Relaxed structures: I4/mcm Ta5Ge3(110) on P63/mmc Mg(10-11)

4 cells of Ta5Ge3(110) on 8 of Mg(10-11), with [1-1-1] along [01-1-1]; the film is strained by +1.5% and −0.3% in the plane and −0.2% along its normal. The learned potential PET-MAD placed the film on the substrate, for up to three pairs of terminations. DFT then relaxed up to 6 Å on each side of the interface, with the rest of the substrate held and the rest of the film rigid, and the same atoms of each slab alone.

The interface (48 Ge, 80 Mg and 80 Ta atoms), relaxed in r2SCAN+rVV10:
208
Lattice="-4.7126 5.9012 0 -15.7088 -11.8023 0 0 0 38.4" pbc="T T F"
Mg -15.705 -10.304 6.784
Mg -17.276 -4.403 6.784
Mg -14.134 -4.403 6.784
Mg -10.992 -4.403 6.784
Mg -7.851 -4.403 6.784
Mg -9.421 1.499 6.784
Mg -6.28 1.499 6.784
Mg -3.138 1.499 6.784
Mg -18.847 -7.115 7.129
Mg -15.705 -7.115 7.129
Mg -12.563 -7.115 7.129
Mg -14.134 -1.214 7.129
Mg -10.992 -1.214 7.129
Mg -7.851 -1.214 7.129
Mg -4.709 -1.214 7.129
Mg -6.28 4.687 7.129
Mg -17.276 -8.97 9.166
Mg -14.134 -8.97 9.166
Mg -15.705 -3.069 9.166
Mg -12.563 -3.069 9.166
Mg -9.421 -3.069 9.166
Mg -6.28 -3.069 9.166
Mg -7.851 2.832 9.166
Mg -4.709 2.832 9.166
Mg -15.708 -11.716 9.587
Mg -17.279 -5.814 9.587
Mg -14.137 -5.814 9.587
Mg -10.995 -5.814 9.587
Mg -7.853 -5.814 9.587
Mg -9.424 0.087 9.587
Mg -6.282 0.087 9.587
Mg -3.141 0.087 9.587
Mg -18.851 -7.667 11.594
Mg -15.709 -7.667 11.594
Mg -12.567 -7.667 11.594
Mg -14.138 -1.766 11.594
Mg -10.996 -1.766 11.594
Mg -7.854 -1.765 11.594
Mg -4.713 -1.766 11.594
Mg -6.284 4.136 11.594
Mg -14.138 -10.408 11.996
Mg -15.709 -4.507 11.996
Mg -12.567 -4.507 11.996
Mg -9.425 -4.507 11.996
Mg -6.284 -4.507 11.996
Mg -7.854 1.394 11.996
Mg -4.713 1.394 11.996
Mg -1.571 1.394 11.996
Mg -14.162 -6.296 13.805
Mg -9.462 -0.396 13.9
Mg -3.162 -0.444 13.95
Mg -10.943 -6.382 14.068
Mg -12.562 -0.41 14.134
Mg -4.663 5.422 14.056
Mg -6.241 -0.436 14.165
Mg -15.793 -9.143 14.333
Mg -17.239 -6.381 14.315
Mg -4.808 -3.198 14.337
Mg -12.565 -9.11 14.443
Mg -14.216 -3.211 14.437
Mg -10.966 -3.23 14.361
Mg -7.851 -3.25 14.426
Mg -3.16 2.671 14.525
Mg -6.246 2.791 14.459
Mg -12.607 -5.095 16.151
Mg -7.916 0.983 16.216
Mg -14.354 -7.493 16.335
Mg -1.715 0.571 16.347
Mg -14.239 -10.678 16.473
Mg -9.293 -1.723 16.457
Mg -3.518 -1.836 16.644
Mg -12.563 -1.977 16.7
Mg -11.105 1.035 16.767
Mg -4.783 1.013 16.863
Mg -11.005 -7.834 17.008
Mg -15.973 -5.012 16.962
Mg -9.547 -4.995 17.037
Mg -6.417 -1.813 17.033
Mg -4.269 4.058 17.076
Mg -17.018 -8.283 17.329
Ge -13.198 -6.493 18.524
Ge -15.975 -10.942 18.562
Ge -14.527 -8.774 18.603
Ge -11.941 -4.219 18.555
Ge -10.612 -2.019 18.615
Ge -9.155 0.167 18.562
Ge -7.69 2.301 18.553
Ge -6.401 4.563 18.56
Ta -15.712 -6.514 19.609
Ta -18.179 -5.085 19.598
Ge -8.147 -4.989 19.634
Ge -15.603 -3.541 19.622
Ta -5.551 -3.486 19.589
Ta -8.059 -2.086 19.591
Ge -5.395 -0.569 19.614
Ta -2.801 0.922 19.558
Ge -18.397 -7.974 19.669
Ta -10.754 -6.46 19.654
Ta -13.059 -2.016 19.669
Ta -5.254 2.348 19.654
Ta -16.236 -9.275 20.66
Ta -13.018 -8.14 20.688
Ta -13.482 -4.856 20.662
Ta -10.305 -3.709 20.665
Ta -3.272 -1.883 20.655
Ta -10.742 -0.369 20.696
Ta -7.549 0.692 20.676
Ta -4.794 5.136 20.679
Ge -14.291 -10.425 22.064
Ge -14.964 -6.989 22.082
Ta -17.669 -6.867 22.083
Ta -8.853 -6.105 22.086
Ge -11.562 -5.989 22.098
Ta -16.296 -4.647 22.079
Ta -7.471 -3.901 22.088
Ge -12.22 -2.551 22.092
Ta -14.933 -2.43 22.091
Ta -6.103 -1.681 22.075
Ge -8.81 -1.569 22.073
Ge -2.026 0.4 22.055
Ta -4.727 0.518 22.081
Ge -9.475 1.887 22.064
Ta -3.353 2.735 22.088
Ge -6.068 2.859 22.092
Ta -16.24 -9.268 23.512
Ta -13.035 -8.142 23.522
Ta -13.496 -4.835 23.524
Ta -10.285 -3.707 23.527
Ta -3.285 -1.882 23.517
Ta -10.738 -0.396 23.521
Ta -7.54 0.718 23.518
Ta -4.789 5.146 23.516
Ge -18.371 -7.963 24.453
Ge -8.16 -5.012 24.453
Ge -15.622 -3.537 24.453
Ge -5.411 -0.586 24.453
Ta -15.764 -6.493 24.576
Ta -10.762 -6.477 24.579
Ta -18.224 -5.002 24.579
Ta -5.553 -3.543 24.576
Ta -13.014 -2.068 24.576
Ta -8.013 -2.051 24.579
Ta -2.804 0.883 24.576
Ta -5.264 2.375 24.579
Ge -16.013 -10.911 25.635
Ge -14.64 -8.698 25.639
Ge -13.264 -6.485 25.635
Ge -11.891 -4.273 25.639
Ge -10.515 -2.059 25.635
Ge -9.142 0.153 25.639
Ge -7.766 2.367 25.635
Ge -6.393 4.579 25.639
Ta -17.139 -8.706 26.699
Ta -12.139 -8.691 26.695
Ta -14.39 -4.28 26.699
Ta -9.39 -4.265 26.695
Ta -4.179 -1.329 26.699
Ta -11.641 0.146 26.699
Ta -6.641 0.161 26.695
Ta -3.892 4.587 26.695
Ge -16.997 -5.752 26.828
Ge -6.786 -2.801 26.828
Ge -14.248 -1.326 26.828
Ge -4.037 1.625 26.828
Ta -14.41 -10.362 27.768
Ta -14.868 -7.039 27.766
Ta -11.661 -5.936 27.768
Ta -12.119 -2.613 27.766
Ta -8.912 -1.51 27.768
Ta -1.908 0.338 27.766
Ta -9.37 1.813 27.766
Ta -6.163 2.916 27.768
Ge -16.333 -9.209 29.157
Ge -12.95 -8.197 29.154
Ta -17.688 -6.849 29.229
Ta -8.841 -6.125 29.228
Ge -13.584 -4.783 29.157
Ta -16.303 -4.649 29.228
Ta -7.477 -3.899 29.229
Ge -10.201 -3.772 29.154
Ta -14.939 -2.423 29.229
Ge -3.373 -1.833 29.157
Ta -6.092 -1.699 29.228
Ge -10.835 -0.358 29.157
Ta -4.728 0.527 29.229
Ge -7.452 0.654 29.154
Ta -3.343 2.727 29.228
Ge -4.703 5.08 29.154
Ta -14.439 -10.341 30.63
Ta -14.841 -7.067 30.626
Ta -11.69 -5.915 30.63
Ta -12.092 -2.641 30.626
Ta -8.941 -1.489 30.63
Ta -1.882 0.309 30.626
Ta -9.343 1.785 30.626
Ta -6.192 2.937 30.63
Ta -17.185 -8.694 31.532
Ta -12.083 -8.721 31.525
Ta -14.436 -4.269 31.532
Ta -9.334 -4.295 31.525
Ta -4.226 -1.318 31.532
Ta -6.585 0.131 31.525
Ta -11.687 0.157 31.532
Ta -3.836 4.557 31.525
Ge -16.99 -5.752 31.696
Ge -6.779 -2.802 31.696
Ge -14.241 -1.326 31.696
Ge -4.03 1.624 31.696

The strained slab of I4/mcm Ta5Ge3(110) alone (48 Ge and 80 Ta atoms), relaxed in r2SCAN+rVV10:
128
Lattice="-4.7126 5.9012 0 -15.7088 -11.8023 0 0 0 26.88" pbc="T T F"
Ge -16.014 -10.902 6.848
Ge -13.265 -6.477 6.848
Ge -10.516 -2.051 6.848
Ge -7.767 2.375 6.849
Ge -14.639 -8.689 6.862
Ge -11.89 -4.263 6.862
Ge -9.141 0.162 6.862
Ge -6.392 4.588 6.862
Ge -18.37 -7.952 7.948
Ge -8.159 -5.001 7.948
Ge -15.621 -3.526 7.948
Ge -5.41 -0.575 7.948
Ta -15.731 -6.484 7.967
Ta -10.8 -6.47 7.968
Ta -18.262 -4.994 7.968
Ta -5.521 -3.534 7.967
Ta -12.982 -2.058 7.967
Ta -8.051 -2.043 7.968
Ta -2.771 0.892 7.967
Ta -5.302 2.382 7.968
Ta -16.255 -9.24 8.986
Ta -13.025 -8.141 8.987
Ta -13.506 -4.814 8.986
Ta -10.275 -3.715 8.987
Ta -3.295 -1.863 8.986
Ta -10.757 -0.388 8.986
Ta -7.526 0.711 8.987
Ta -4.777 5.137 8.987
Ge -14.319 -10.399 10.407
Ge -14.962 -6.982 10.406
Ta -17.677 -6.847 10.424
Ta -8.854 -6.107 10.423
Ge -11.57 -5.973 10.407
Ta -16.316 -4.632 10.423
Ta -7.467 -3.897 10.424
Ge -12.213 -2.556 10.406
Ta -14.928 -2.421 10.424
Ta -6.105 -1.681 10.423
Ge -8.821 -1.547 10.407
Ge -2.002 0.395 10.406
Ta -4.718 0.529 10.424
Ge -9.464 1.87 10.406
Ta -3.356 2.745 10.423
Ge -6.072 2.879 10.407
Ta -16.24 -9.254 11.868
Ta -13.04 -8.125 11.869
Ta -13.491 -4.828 11.868
Ta -10.292 -3.699 11.869
Ta -3.281 -1.877 11.868
Ta -10.742 -0.402 11.869
Ta -7.542 0.727 11.869
Ta -4.793 5.153 11.869
Ge -18.373 -7.954 12.787
Ge -8.162 -5.003 12.787
Ge -15.624 -3.528 12.787
Ge -5.413 -0.577 12.787
Ta -15.766 -6.484 12.91
Ta -10.764 -6.468 12.913
Ta -18.226 -4.993 12.913
Ta -5.555 -3.534 12.91
Ta -13.017 -2.059 12.91
Ta -8.015 -2.042 12.913
Ta -2.806 0.892 12.91
Ta -5.266 2.384 12.913
Ge -16.015 -10.902 13.969
Ge -14.642 -8.69 13.972
Ge -13.266 -6.476 13.969
Ge -11.893 -4.264 13.972
Ge -10.517 -2.05 13.969
Ge -9.144 0.162 13.972
Ge -7.768 2.376 13.969
Ge -6.395 4.588 13.972
Ta -17.141 -8.697 15.033
Ta -12.141 -8.682 15.029
Ta -14.392 -4.271 15.033
Ta -9.392 -4.256 15.029
Ta -4.181 -1.32 15.033
Ta -11.643 0.155 15.033
Ta -6.643 0.17 15.029
Ta -3.894 4.596 15.029
Ge -16.999 -5.743 15.162
Ge -6.788 -2.792 15.162
Ge -14.25 -1.317 15.162
Ge -4.039 1.634 15.162
Ta -14.412 -10.353 16.101
Ta -14.87 -7.03 16.1
Ta -11.663 -5.927 16.101
Ta -12.121 -2.604 16.1
Ta -8.914 -1.501 16.101
Ta -1.91 0.347 16.1
Ta -9.372 1.822 16.1
Ta -6.165 2.925 16.101
Ge -16.335 -9.2 17.491
Ge -12.952 -8.188 17.488
Ge -13.586 -4.774 17.491
Ge -10.203 -3.763 17.488
Ge -3.376 -1.824 17.491
Ge -10.837 -0.349 17.491
Ge -7.454 0.663 17.488
Ge -4.705 5.089 17.488
Ta -17.69 -6.84 17.563
Ta -8.843 -6.116 17.561
Ta -16.305 -4.64 17.561
Ta -7.479 -3.89 17.563
Ta -14.941 -2.415 17.563
Ta -6.094 -1.69 17.561
Ta -4.73 0.536 17.563
Ta -3.345 2.736 17.561
Ta -14.441 -10.332 18.964
Ta -14.843 -7.058 18.96
Ta -11.692 -5.906 18.964
Ta -12.094 -2.632 18.96
Ta -8.943 -1.48 18.964
Ta -1.884 0.318 18.96
Ta -9.345 1.793 18.96
Ta -6.194 2.946 18.964
Ta -17.187 -8.686 19.865
Ta -12.085 -8.712 19.858
Ta -14.438 -4.26 19.865
Ta -9.336 -4.286 19.858
Ta -4.228 -1.309 19.865
Ta -6.587 0.14 19.858
Ta -11.689 0.166 19.865
Ta -3.838 4.566 19.858
Ge -16.992 -5.743 20.03
Ge -6.781 -2.793 20.03
Ge -14.243 -1.317 20.03
Ge -4.032 1.633 20.03
